Relaxed point defects in CaIr2O4 (Fd-3m)

Each is one defect in a periodic cell, named by the atoms that it adds and removes. Nearby atoms may have rearranged, and its site needn't be the most stable one. Unless it was free, the lattice is the bulk crystal's, which may come from another functional.

One O vacancy (Ca12Ir24O47, charge +2), relaxed in r2SCAN:
83
Lattice="-8.9765 -4.4883 4.4883 -4.4883 4.4883 8.9765 -4.4883 8.9765 -4.4883" pbc="T T T"
Ir -4.489 6.75 -2.223
O -6.554 6.922 -2.01
O -11.069 4.335 -0.191
O -4.714 6.938 -0.159
O -6.549 8.834 -0.178
Ir -2.239 2.228 -0.004
Ir -9.011 4.514 0.008
Ir -6.783 6.772 0.052
O -4.314 2.067 0.153
O -6.961 4.712 0.226
O -8.867 6.571 0.23
Ca -7.86 1.111 1.102
Ca -7.852 10.132 1.127
Ca -12.181 5.737 1.286
O -4.328 0.202 2.036
O -2.462 2.054 2.045
O -11.401 2.072 2.068
O -8.895 4.703 2.081
O -7.031 6.553 2.114
Ir -2.263 0.004 2.242
Ir -4.522 2.259 2.221
Ir -11.196 0.016 2.268
Ir -6.817 4.492 2.285
Ir -9.158 6.766 2.282
Ir -11.176 8.79 2.292
O -13.655 4.335 2.401
O -4.752 4.322 2.418
O -9.135 -0.193 2.461
O -6.587 2.425 2.456
O -9.146 8.795 2.472
Ca -5.615 -1.134 3.33
Ca -5.607 7.873 3.316
Ca -10.065 3.31 3.4
O -9.134 -2.129 4.332
O -11.003 -0.193 4.329
O -4.67 2.433 4.286
O -6.582 4.247 4.342
Ir -11.184 6.764 4.308
O -9.154 6.94 4.312
O -10.996 8.792 4.322
Ir -8.942 -0.068 4.522
Ir -6.716 2.178 4.525
Ir -13.458 4.513 4.457
Ir -4.518 4.492 4.475
Ir -8.941 8.989 4.527
O -11.385 4.702 4.57
O -13.236 6.57 4.602
O -6.878 0.093 4.723
O -8.766 1.97 4.702
O -6.883 9.17 4.691
O -8.773 11.04 4.694
Ca -12.363 1.109 5.606
Ca -7.838 5.607 5.628
Ca -12.34 10.129 5.617
O -11.358 6.56 6.435
O -13.241 4.71 6.507
O -4.311 4.659 6.526
O -8.745 0.09 6.587
O -6.873 1.934 6.593
Ir -11.18 4.496 6.65
O -8.772 9.17 6.584
Ir -13.419 6.77 6.685
Ir -8.943 2.177 6.752
O -11.012 2.43 6.876
O -9.123 4.247 6.885
O -15.483 6.928 6.919
O -6.549 6.931 6.921
O -13.649 8.832 6.917
Ca -10.135 -1.135 7.853
Ca -5.593 3.374 7.875
Ca -10.151 7.875 7.859
O -11.05 4.32 8.715
O -9.176 2.432 8.799
O -13.629 6.939 8.754
Ir -11.242 2.257 8.941
Ir -8.991 4.491 8.95
Ir -15.691 6.75 8.982
O -11.433 0.2 9.136
O -13.308 2.068 9.151
O -6.94 4.659 9.157
O -11.422 2.059 10.999
Ir -11.227 0.008 11.202
Ir -13.471 2.228 11.227

One O vacancy (Ca12Ir24O47, charge +1, atomic moments summing to 1 μB), loosely relaxed in r2SCAN:
83
Lattice="-8.9765 -4.4883 4.4883 -4.4883 4.4883 8.9765 -4.4883 8.9765 -4.4883" pbc="T T T"
Ir -4.496 6.742 -2.219
O -6.562 6.92 -2.007
O -11.075 4.325 -0.195
O -4.715 6.94 -0.154
O -6.553 8.833 -0.171
Ir -2.245 2.233 0.004
Ir -9.017 4.52 0.006
O -4.322 2.075 0.149
Ir -6.785 6.773 0.056
O -6.965 4.712 0.234
O -8.872 6.586 0.237
Ca -7.859 1.106 1.099
Ca -7.85 10.14 1.121
Ca -12.199 5.722 1.269
O -4.337 0.203 2.034
O -11.407 2.081 2.06
O -2.473 2.059 2.054
O -8.91 4.707 2.085
O -7.044 6.563 2.118
Ir -2.271 0.005 2.247
Ir -4.533 2.26 2.217
Ir -11.191 0.018 2.276
Ir -6.828 4.496 2.295
Ir -9.175 6.766 2.289
Ir -11.169 8.776 2.298
O -13.662 4.325 2.393
O -4.763 4.323 2.415
O -9.13 -0.191 2.464
O -6.602 2.428 2.46
O -9.137 8.797 2.474
Ca -5.619 -1.135 3.32
Ca -5.6 7.876 3.31
Ca -10.064 3.292 3.403
O -9.138 -2.137 4.328
O -11.002 -0.191 4.337
O -4.664 2.427 4.283
Ir -11.178 6.766 4.293
O -9.147 6.935 4.32
O -10.993 8.797 4.33
O -6.589 4.243 4.35
Ir -8.939 -0.074 4.528
Ir -6.708 2.172 4.529
Ir -13.46 4.52 4.45
Ir -4.521 4.491 4.476
Ir -8.936 8.99 4.531
O -11.381 4.707 4.557
O -13.23 6.585 4.595
O -6.869 0.084 4.733
O -8.755 1.97 4.712
O -6.879 9.161 4.693
O -8.77 11.04 4.697
Ca -12.367 1.105 5.608
Ca -7.82 5.609 5.647
Ca -12.346 10.14 5.618
O -11.35 6.565 6.423
O -13.232 4.712 6.501
O -4.306 4.662 6.529
O -8.734 0.084 6.597
O -6.863 1.927 6.603
Ir -11.171 4.497 6.639
O -8.774 9.161 6.588
Ir -13.412 6.773 6.682
Ir -8.937 2.173 6.759
O -11.006 2.429 6.865
O -9.116 4.243 6.879
O -15.475 6.919 6.905
O -6.537 6.935 6.929
O -13.639 8.833 6.914
Ca -10.146 -1.135 7.848
Ca -5.587 3.385 7.879
Ca -10.156 7.876 7.867
O -11.052 4.323 8.705
O -9.183 2.427 8.803
O -13.621 6.941 8.752
Ir -11.25 2.26 8.934
Ir -8.99 4.491 8.946
Ir -15.686 6.743 8.971
O -11.434 0.202 9.13
O -13.318 2.075 9.145
O -6.937 4.662 9.161
O -11.413 2.058 10.993
Ir -11.221 0.005 11.195
Ir -13.463 2.233 11.221

One Ca vacancy (Ca11Ir24O48, charge -2), loosely relaxed in r2SCAN:
83
Lattice="-8.9765 -4.4883 4.4883 -4.4883 4.4883 8.9765 -4.4883 8.9765 -4.4883" pbc="T T T"
Ir -4.499 6.744 -2.24
Ir -6.753 8.955 -2.22
O -6.565 6.893 -2.045
O -11.018 4.288 -0.227
O -4.67 6.898 -0.173
O -6.56 8.772 -0.159
Ir -2.245 2.243 0
Ir -8.986 4.478 -0.007
Ir -6.728 6.713 0.013
O -4.345 2.041 0.2
O -6.891 4.655 0.191
O -8.781 6.537 0.192
Ca -7.848 1.114 1.131
Ca -7.861 10.106 1.109
O -11.418 2.051 2.045
O -4.388 0.128 2.11
O -2.469 2.036 2.061
O -8.781 4.688 2.055
O -6.89 6.544 2.072
Ir -6.728 4.487 2.246
Ir -8.988 6.747 2.248
Ir -4.52 2.208 2.254
O -9.168 -0.179 2.41
O -6.579 2.422 2.439
O -13.689 4.289 2.445
O -4.666 4.28 2.403
O -11.023 6.962 2.442
O -9.148 8.814 2.434
Ca -10.203 3.469 3.261
Ca -5.606 7.85 3.374
Ca -5.757 -1.244 3.496
O -9.185 -2.029 4.279
O -11.054 -0.178 4.295
O -4.68 2.414 4.313
O -6.531 4.337 4.311
O -9.15 6.925 4.313
O -11.031 8.814 4.317
Ir -8.989 0.016 4.475
Ir -6.746 2.281 4.507
Ir -13.47 4.479 4.478
Ir -4.458 4.474 4.461
Ir -11.216 6.747 4.477
Ir -8.971 8.982 4.494
O -8.818 2.138 4.646
O -6.934 0.234 4.685
O -11.409 4.687 4.683
O -13.272 6.538 4.683
O -6.913 9.138 4.668
O -8.787 11.034 4.677
Ca -12.332 1.113 5.616
Ca -7.857 5.6 5.607
Ca -12.354 10.107 5.603
O -8.779 0.234 6.53
O -4.275 4.672 6.511
O -6.881 2.148 6.583
O -13.273 4.655 6.572
O -11.392 6.544 6.575
O -8.795 9.138 6.551
Ir -6.723 0.026 6.742
Ir -8.957 2.281 6.718
Ir -11.218 4.487 6.736
Ir -13.45 6.714 6.735
Ir -15.684 8.954 6.71
Ir -6.74 8.974 6.724
O -11.026 2.422 6.886
O -9.153 4.337 6.934
O -15.509 6.892 6.898
O -6.556 6.913 6.908
O -13.622 8.772 6.903
Ca -9.968 -1.244 7.708
Ca -10.09 7.851 7.858
Ca -5.499 3.5 7.965
O -9.151 2.415 8.784
O -11.061 4.28 8.799
O -13.637 6.898 8.793
Ir -11.21 2.208 8.944
Ir -9.002 4.474 9.006
Ir -15.705 6.744 8.964
O -11.354 0.128 9.075
O -13.264 2.041 9.119
O -6.953 4.673 9.188
O -11.403 2.035 10.995
Ir -13.463 2.243 11.219

One Ca vacancy (Ca11Ir24O48, charge -1, atomic moments summing to 1 μB), loosely relaxed in r2SCAN:
83
Lattice="-8.9765 -4.4883 4.4883 -4.4883 4.4883 8.9765 -4.4883 8.9765 -4.4883" pbc="T T T"
Ir -4.498 6.742 -2.237
Ir -6.758 8.953 -2.217
O -6.561 6.89 -2.044
O -11.007 4.275 -0.239
O -4.675 6.9 -0.17
O -6.554 8.772 -0.153
Ir -2.247 2.243 0.003
Ir -8.988 4.478 -0.005
Ir -6.732 6.716 0.012
O -4.345 2.04 0.2
O -6.901 4.658 0.193
O -8.788 6.535 0.194
Ca -7.846 1.11 1.129
Ca -7.862 10.109 1.108
O -11.42 2.058 2.044
O -4.383 0.13 2.103
O -2.47 2.03 2.061
O -8.788 4.693 2.054
O -6.899 6.544 2.068
Ir -6.732 4.486 2.249
Ir -8.986 6.749 2.248
Ir -4.522 2.208 2.254
O -9.169 -0.18 2.412
O -6.579 2.422 2.442
O -4.671 4.278 2.407
O -9.15 8.815 2.434
O -13.702 4.276 2.457
O -11.004 6.984 2.461
Ca -10.192 3.458 3.271
Ca -5.603 7.85 3.371
Ca -5.751 -1.24 3.484
O -9.194 -2.02 4.27
O -11.052 -0.179 4.295
O -4.678 2.417 4.311
O -6.534 4.329 4.312
O -9.152 6.931 4.313
O -11.031 8.815 4.315
Ir -8.989 0.015 4.475
Ir -6.742 2.276 4.508
Ir -13.468 4.478 4.476
Ir -4.463 4.474 4.464
Ir -11.216 6.749 4.478
Ir -8.971 8.987 4.493
O -6.935 0.227 4.684
O -8.811 2.129 4.653
O -11.409 4.693 4.675
O -13.27 6.536 4.677
O -6.915 9.141 4.666
O -8.783 11.039 4.681
Ca -12.335 1.11 5.618
Ca -7.854 5.602 5.61
Ca -12.356 10.109 5.602
O -8.781 0.227 6.529
O -4.269 4.673 6.513
O -8.797 9.141 6.549
O -6.882 2.148 6.582
O -13.271 4.658 6.563
O -11.395 6.544 6.565
Ir -6.725 0.033 6.739
Ir -8.956 2.276 6.722
Ir -11.214 4.486 6.731
Ir -13.452 6.716 6.732
Ir -15.68 8.952 6.705
Ir -6.74 8.977 6.724
O -11.022 2.422 6.886
O -9.152 4.329 6.93
O -15.508 6.889 6.903
O -6.552 6.918 6.912
O -13.617 8.772 6.909
Ca -9.981 -1.24 7.714
Ca -10.092 7.85 7.861
Ca -5.498 3.503 7.966
O -9.152 2.417 8.786
O -11.056 4.277 8.793
O -13.634 6.9 8.789
Ir -11.21 2.208 8.942
Ir -9 4.474 9.001
Ir -15.701 6.742 8.966
O -11.361 0.13 9.08
O -13.264 2.04 9.119
O -6.951 4.673 9.195
O -11.403 2.029 10.993
Ir -13.461 2.242 11.217

One Ir vacancy (Ca12Ir23O48, charge -3), loosely relaxed in r2SCAN:
83
Lattice="-8.9765 -4.4883 4.4883 -4.4883 4.4883 8.9765 -4.4883 8.9765 -4.4883" pbc="T T T"
Ir -4.428 6.769 -2.195
Ir -6.742 8.972 -2.231
O -6.497 6.921 -2.054
O -11.006 4.359 -0.218
O -6.579 8.802 -0.166
O -4.679 6.913 -0.11
Ir -2.228 2.226 0.015
Ir -8.941 4.487 -0.035
Ir -6.731 6.731 -0.002
O -8.783 6.55 0.106
O -4.293 2.059 0.183
O -6.882 4.661 0.163
Ca -7.899 1.101 1.11
Ca -12.373 5.524 1.088
Ca -7.865 10.107 1.172
O -8.759 4.612 2.029
O -6.965 6.543 2.049
O -9.249 8.712 2.031
O -4.326 0.179 2.062
O -11.334 2.103 2.127
O -2.423 2.062 2.083
Ir -4.486 2.244 2.243
Ir -6.72 4.492 2.227
Ir -9.033 6.693 2.192
Ir -11.172 0.035 2.287
O -9.087 -0.219 2.429
O -6.55 2.426 2.403
O -4.648 4.309 2.423
O -11.104 6.872 2.357
O -13.679 4.361 2.456
Ca -5.598 -1.102 3.41
Ca -10.064 3.45 3.398
Ca -5.659 7.843 3.376
O -9.249 6.521 4.213
O -11.431 8.714 4.214
O -9.142 -2.067 4.32
O -4.679 2.429 4.303
O -6.548 4.334 4.299
O -11.033 -0.219 4.375
Ir -11.27 6.694 4.427
Ir -8.974 -0.001 4.487
Ir -6.743 2.262 4.471
Ir -13.496 4.487 4.52
Ir -4.485 4.488 4.485
O -6.916 0.219 4.6
O -8.806 2.065 4.656
O -11.432 4.614 4.703
O -13.355 6.549 4.679
O -6.52 9.235 4.76
O -8.701 11.43 4.76
Ca -12.351 1.102 5.563
Ca -7.859 5.662 5.602
Ca -12.29 10.108 5.598
O -8.863 0.219 6.545
O -6.933 2.04 6.527
O -4.3 4.643 6.547
O -11.411 6.544 6.496
O -13.298 4.661 6.58
Ir -6.778 -0.036 6.687
Ir -8.988 2.261 6.719
Ir -11.233 4.494 6.742
Ir -13.463 6.731 6.73
Ir -15.693 8.971 6.719
O -11.057 2.427 6.912
O -9.162 4.334 6.914
O -6.527 6.936 6.936
O -13.629 8.801 6.881
O -8.701 9.237 6.94
O -15.515 6.92 6.965
Ca -10.084 7.844 7.802
Ca -10.05 -1.102 7.864
Ca -5.602 3.314 7.859
O -9.158 2.428 8.783
O -11.037 4.309 8.815
O -13.571 6.914 8.782
Ir -11.218 2.244 8.975
Ir -8.976 4.488 8.976
Ir -15.657 6.767 9.034
O -11.4 0.179 9.135
O -13.278 2.059 9.168
O -6.913 4.642 9.162
O -11.38 2.061 11.039
Ir -13.448 2.227 11.233

One Ir vacancy (Ca12Ir23O48, charge -2, atomic moments summing to 1 μB), loosely relaxed in r2SCAN:
83
Lattice="-8.9765 -4.4883 4.4883 -4.4883 4.4883 8.9765 -4.4883 8.9765 -4.4883" pbc="T T T"
Ir -4.433 6.757 -2.207
Ir -6.739 8.967 -2.238
O -6.5 6.91 -2.058
O -11.014 4.341 -0.211
O -6.572 8.799 -0.173
O -4.675 6.911 -0.126
Ir -2.236 2.231 0.008
Ir -8.951 4.487 -0.027
Ir -6.73 6.732 -0.002
O -8.786 6.552 0.123
O -4.298 2.06 0.181
O -6.889 4.664 0.17
Ca -7.876 1.111 1.113
Ca -12.386 5.531 1.075
Ca -7.867 10.099 1.162
O -8.765 4.633 2.037
O -4.319 0.179 2.059
O -11.335 2.115 2.126
O -2.424 2.053 2.073
O -6.961 6.554 2.054
O -9.262 8.708 2.073
Ir -4.486 2.244 2.243
Ir -6.721 4.496 2.236
Ir -9.029 6.706 2.204
Ir -11.176 0.043 2.285
O -9.093 -0.21 2.424
O -6.548 2.434 2.413
O -13.672 4.342 2.448
O -4.653 4.308 2.426
O -11.103 6.86 2.358
Ca -5.6 -1.112 3.388
Ca -10.051 3.444 3.41
Ca -5.65 7.853 3.378
O -9.253 6.564 4.207
O -11.387 8.708 4.199
O -9.152 -2.062 4.31
O -4.675 2.428 4.304
O -6.55 4.328 4.306
O -11.038 -0.21 4.369
Ir -11.257 6.706 4.433
Ir -8.975 0 4.487
Ir -6.738 2.257 4.477
Ir -13.487 4.487 4.511
Ir -4.487 4.488 4.487
O -6.912 0.208 4.605
O -8.798 2.061 4.664
O -11.423 4.633 4.696
O -13.338 6.552 4.676
O -6.563 9.243 4.775
O -8.696 11.387 4.766
Ca -12.348 1.111 5.586
Ca -7.856 5.662 5.605
Ca -12.299 10.099 5.595
O -8.856 0.209 6.55
O -6.927 2.025 6.535
O -11.407 6.554 6.5
O -4.306 4.647 6.55
O -13.291 4.664 6.573
Ir -6.773 -0.045 6.689
Ir -8.984 2.257 6.724
Ir -11.225 4.496 6.74
Ir -13.463 6.732 6.731
Ir -15.7 8.967 6.722
O -11.049 2.434 6.914
O -9.155 4.329 6.912
O -6.534 6.95 6.927
O -13.635 8.799 6.889
O -8.687 9.244 6.899
O -15.52 6.909 6.961
Ca -10.083 7.852 7.811
Ca -10.072 -1.112 7.861
Ca -5.605 3.314 7.856
O -9.157 2.427 8.787
O -11.035 4.308 8.808
O -13.588 6.911 8.786
Ir -11.219 2.243 8.976
Ir -8.974 4.488 8.975
Ir -15.669 6.757 9.029
O -11.402 0.179 9.142
O -13.28 2.06 9.163
O -6.911 4.647 9.156
O -11.389 2.052 11.037
Ir -13.453 2.231 11.226

One interstitial O atom (Ca12Ir24O49, charge -2), loosely relaxed in r2SCAN:
85
Lattice="-8.9765 -4.4883 4.4883 -4.4883 4.4883 8.9765 -4.4883 8.9765 -4.4883" pbc="T T T"
Ir -4.454 6.802 -2.295
O -6.517 6.884 -2.143
O -4.595 7.009 -0.252
O -6.516 8.734 -0.28
O -11.015 4.38 -0.19
Ir -8.948 4.539 -0.094
Ir -6.632 6.683 -0.066
Ir -2.337 2.173 0.007
O -6.88 4.613 0.083
O -4.38 1.996 0.201
O -8.666 6.556 0.215
Ca -7.981 1.06 1.129
Ca -12.28 5.741 1.108
Ca -7.574 10.039 1.162
O -9.594 9.668 1.523
O -8.836 4.59 1.944
O -4.341 0.104 2.028
O -6.692 6.37 1.974
O -2.5 2.002 2.059
O -11.366 2.127 2.114
Ir -6.752 4.36 2.147
Ir -2.265 -0.049 2.16
Ir -4.556 2.166 2.265
O -13.638 4.39 2.328
Ir -8.716 6.692 2.289
Ir -11.279 0.056 2.373
O -6.633 2.298 2.418
O -4.718 4.231 2.413
O -10.794 7.001 2.374
O -9.248 -0.159 2.535
O -7.884 8.479 2.736
Ca -5.709 7.919 3.299
Ca -10.104 3.458 3.38
Ca -5.292 -0.627 3.937
O -6.647 4.282 4.208
O -10.793 8.845 4.237
O -4.776 2.462 4.296
O -9.263 -2.078 4.357
O -11.241 -0.248 4.434
Ir -13.459 4.581 4.398
Ir -11.102 6.797 4.426
O -9.008 6.842 4.37
Ir -6.899 2.241 4.472
Ir -4.595 4.51 4.479
Ir -8.717 8.923 4.522
Ir -9.18 -0.021 4.587
O -11.412 4.756 4.647
O -13.205 6.662 4.558
O -7.196 0.207 4.68
O -8.985 2.044 4.682
O -8.667 10.994 4.666
O -6.689 9.237 4.849
Ca -12.298 10.127 5.456
Ca -12.468 1.154 5.637
Ca -7.766 5.507 5.713
O -7.2 2.09 6.53
O -13.351 4.773 6.47
O -11.41 6.615 6.467
O -4.384 4.716 6.553
Ir -13.466 6.839 6.634
O -8.873 9.249 6.618
O -9.056 0.14 6.671
Ir -6.836 0.059 6.696
Ir -9.194 2.227 6.739
Ir -11.303 4.55 6.713
O -13.671 8.91 6.807
O -11.248 2.492 6.941
O -9.264 4.294 6.891
O -15.508 7.009 6.962
O -6.641 6.971 6.952
Ca -5.253 2.767 7.327
Ca -10.065 7.794 7.811
Ca -10.285 -1.159 7.923
O -13.568 6.978 8.696
O -9.307 2.399 8.79
O -11.131 4.358 8.778
Ir -11.363 2.308 9.016
Ir -9.041 4.444 8.955
Ir -15.609 6.789 9.018
O -6.967 4.579 9.081
O -11.523 0.252 9.176
O -13.424 2.113 9.195
O -11.481 2.137 11.083
Ir -11.276 0.088 11.226
Ir -13.542 2.278 11.264

One interstitial O atom (Ca12Ir24O49, charge -1, atomic moments summing to 0.9 μB), loosely relaxed in r2SCAN:
85
Lattice="-8.9765 -4.4883 4.4883 -4.4883 4.4883 8.9765 -4.4883 8.9765 -4.4883" pbc="T T T"
Ir -4.434 6.761 -2.244
O -6.506 6.873 -2.123
O -6.538 8.766 -0.257
O -11.08 4.355 -0.225
O -4.64 6.997 -0.2
Ir -9.012 4.585 -0.094
Ir -6.687 6.716 -0.055
Ir -2.264 2.161 0.007
O -6.954 4.652 0.076
O -4.322 1.992 0.151
O -8.75 6.643 0.172
Ca -7.768 10.16 1.042
Ca -7.984 1.093 1.068
Ca -12.255 5.687 1.201
O -4.34 0.11 2.015
O -8.904 4.67 1.957
O -6.823 6.397 1.981
O -2.491 1.994 2.056
O -11.334 2.118 2.127
Ir -6.809 4.385 2.137
Ir -2.265 -0.057 2.179
Ir -4.558 2.177 2.218
O -9.552 10.155 2.151
Ir -8.814 6.767 2.256
Ir -11.186 0.046 2.386
O -6.631 2.312 2.397
O -4.766 4.239 2.357
O -13.652 4.346 2.353
O -10.869 7.123 2.398
O -9.145 -0.198 2.507
O -8.06 8.535 2.705
Ca -5.755 7.935 3.24
Ca -5.668 -1.087 3.385
Ca -10.06 3.424 3.423
O -4.789 2.447 4.243
O -6.665 4.309 4.193
O -9.163 -2.159 4.333
O -9.042 6.817 4.335
O -11.045 -0.27 4.442
Ir -4.602 4.5 4.43
Ir -13.476 4.574 4.418
Ir -11.131 6.802 4.446
O -10.781 8.86 4.35
Ir -6.857 2.264 4.469
Ir -8.986 -0.093 4.565
O -11.42 4.754 4.624
O -13.225 6.656 4.584
Ir -8.705 8.883 4.585
O -6.95 0.227 4.746
O -8.919 1.965 4.665
O -8.652 10.938 4.729
O -6.679 9.205 4.852
Ca -12.311 10.106 5.489
Ca -12.429 1.092 5.576
Ca -7.781 5.534 5.713
O -7.197 2.207 6.537
O -4.386 4.673 6.495
O -13.334 4.767 6.483
O -11.388 6.588 6.481
O -8.861 0.071 6.621
Ir -9.18 2.187 6.708
Ir -11.294 4.522 6.692
Ir -13.454 6.825 6.657
O -8.784 9.203 6.683
Ir -6.706 0.212 6.801
O -13.692 8.893 6.816
O -11.258 2.452 6.905
O -9.257 4.241 6.862
O -15.497 6.945 6.94
O -6.578 6.957 6.952
Ca -5.465 3.121 7.757
Ca -10.098 7.813 7.845
Ca -10.228 -1.142 7.862
O -13.585 7.028 8.711
O -9.296 2.379 8.763
O -11.114 4.329 8.757
Ir -9.028 4.431 8.927
Ir -11.356 2.272 8.961
Ir -15.62 6.763 9.015
O -11.522 0.211 9.12
O -13.423 2.103 9.143
O -6.951 4.563 9.08
O -11.458 2.068 11.026
Ir -11.289 0.011 11.178
Ir -13.515 2.234 11.224

One interstitial Ca atom (Ca13Ir24O48, charge +2), loosely relaxed in r2SCAN:
85
Lattice="-8.9765 -4.4883 4.4883 -4.4883 4.4883 8.9765 -4.4883 8.9765 -4.4883" pbc="T T T"
Ir -4.505 6.782 -2.388
O -6.57 7.001 -2.15
O -4.645 6.936 -0.342
O -6.492 8.838 -0.251
O -11.035 4.291 -0.212
Ir -2.382 2.328 -0.056
Ir -8.972 4.505 -0.057
Ir -6.703 6.77 -0.095
O -4.45 2.091 0.134
O -8.763 6.57 0.119
O -6.914 4.711 0.157
Ca -7.925 1.083 1.059
Ca -12.313 5.685 1.057
O -11.417 2.074 1.946
O -2.538 2.172 1.995
O -8.818 4.713 2.005
O -6.839 6.638 1.996
Ca -6.531 8.988 1.997
O -4.354 0.278 2.105
Ir -2.286 0.104 2.226
Ir -4.593 2.318 2.193
Ir -6.767 4.551 2.216
Ir -8.933 6.762 2.163
O -13.661 4.362 2.303
O -9.059 8.835 2.303
O -9.177 -0.232 2.42
O -6.679 2.5 2.417
O -4.721 4.386 2.421
O -10.973 6.927 2.389
Ca -10.087 3.318 3.284
Ca -5.603 -1.057 3.381
O -11.101 -0.112 4.212
O -4.766 2.471 4.203
O -9.028 6.92 4.249
O -10.972 8.78 4.247
O -9.288 -2.048 4.315
O -6.635 4.438 4.322
Ca -6.332 6.921 4.268
Ir -13.398 4.501 4.377
Ir -8.928 8.991 4.387
Ir -9.029 0.014 4.487
Ir -6.813 2.312 4.478
Ir -4.527 4.501 4.474
Ir -11.127 6.711 4.456
O -6.843 9.145 4.52
O -8.788 11.063 4.487
O -6.962 0.258 4.635
O -11.323 4.643 4.642
O -13.173 6.552 4.596
O -8.856 2.076 4.748
Ca -12.396 1.207 5.604
Ca -12.32 10.041 5.595
Ca -8.203 5.428 5.762
Ca -4.31 2.081 6.281
O -13.258 4.656 6.449
O -8.789 9.202 6.431
O -11.361 6.497 6.522
O -8.753 0.139 6.559
O -6.845 2.105 6.585
O -4.375 4.564 6.583
Ir -6.736 8.995 6.642
Ir -6.694 0.006 6.682
Ir -11.246 4.415 6.731
Ir -13.418 6.724 6.653
Ir -8.971 2.187 6.821
O -15.508 6.852 6.789
O -6.64 6.895 6.793
O -13.675 8.783 6.861
O -11.021 2.348 6.978
O -9.252 4.183 7.059
Ca -10.124 7.937 7.792
Ca -10.139 -1.179 7.86
Ca -5.822 3.57 8.143
O -13.634 6.928 8.713
O -11.125 4.235 8.8
O -9.156 2.414 8.89
Ir -15.678 6.73 8.882
Ir -11.217 2.195 9.032
Ir -9.094 4.497 9.05
O -11.45 0.127 9.156
O -13.228 2.045 9.202
O -7.102 4.82 9.208
O -11.448 2.011 11.116
Ir -11.245 -0.037 11.203
Ir -13.508 2.202 11.249

One interstitial Ir atom (Ca12Ir25O48, charge +3), loosely relaxed in r2SCAN:
85
Lattice="-8.9765 -4.4883 4.4883 -4.4883 4.4883 8.9765 -4.4883 8.9765 -4.4883" pbc="T T T"
Ir -4.506 6.757 -2.284
Ir -2.285 4.533 -2.216
O -6.613 6.871 -2.111
O -6.636 8.8 -0.334
O -4.69 6.98 -0.245
O -10.979 4.344 -0.122
Ir -2.337 2.281 0.001
Ir -8.919 4.532 0.043
Ir -6.719 6.763 -0.013
O -4.397 2.087 0.245
O -6.85 4.711 0.235
O -8.747 6.622 0.29
Ca -12.341 5.676 1.075
Ca -7.848 1.077 1.157
Ca -7.248 9.677 1.622
O -4.277 0.135 1.896
Ir -2.248 -0.026 2.122
O -2.495 2.02 2.053
O -11.428 2.098 2.063
O -8.705 4.673 2.099
O -6.815 6.607 2.081
Ir -11.146 8.952 2.178
Ir -4.528 2.157 2.287
Ir -6.663 4.519 2.272
Ir -8.902 6.719 2.314
O -13.656 4.335 2.384
O -10.961 6.902 2.39
O -9.221 -0.157 2.482
O -6.599 2.466 2.457
O -4.612 4.197 2.47
O -9.097 8.744 2.497
Ca -4.98 -1.851 2.716
Ca -10.155 3.437 3.336
Ca -5.51 7.826 3.499
O -10.964 8.734 4.17
O -9.271 -2.035 4.312
O -11.141 -0.133 4.341
O -4.615 2.481 4.336
O -6.525 4.282 4.34
Ir -5.166 0.49 4.404
Ir -13.54 4.547 4.444
O -9.158 6.878 4.369
Ir -9.096 -0.019 4.515
Ir -6.821 2.313 4.506
Ir -4.43 4.498 4.545
Ir -11.224 6.71 4.453
Ir -8.944 8.957 4.513
O -13.299 6.615 4.645
O -8.748 11.017 4.643
O -7.117 0.156 4.671
O -8.812 2.082 4.683
O -11.502 4.675 4.656
O -6.892 9.183 4.684
Ca -12.211 9.963 5.425
Ca -12.458 1.182 5.615
Ca -7.868 5.603 5.688
O -13.415 4.756 6.536
O -11.405 6.506 6.5
O -8.716 0.13 6.605
O -6.932 2.057 6.555
O -4.29 4.711 6.584
O -8.819 9.188 6.565
Ir -9.003 2.203 6.743
Ir -11.314 4.446 6.704
Ir -13.441 6.826 6.721
O -9.27 4.24 6.815
O -11.06 2.372 6.945
O -6.614 6.968 6.939
O -15.472 7.066 6.95
O -13.6 8.94 6.937
Ca -10.195 -1.136 7.849
Ca -10.151 7.852 7.823
Ca -5.552 3.351 7.854
O -9.148 2.435 8.809
O -11.061 4.308 8.758
O -13.585 6.97 8.799
Ir -9 4.508 8.871
Ir -11.227 2.263 9.012
O -6.934 4.714 9.035
Ir -15.664 6.771 8.99
O -11.383 0.213 9.231
O -13.256 2.036 9.21
O -11.503 2.146 11.072
Ir -13.529 2.274 11.244
Ir -11.205 0.098 11.289
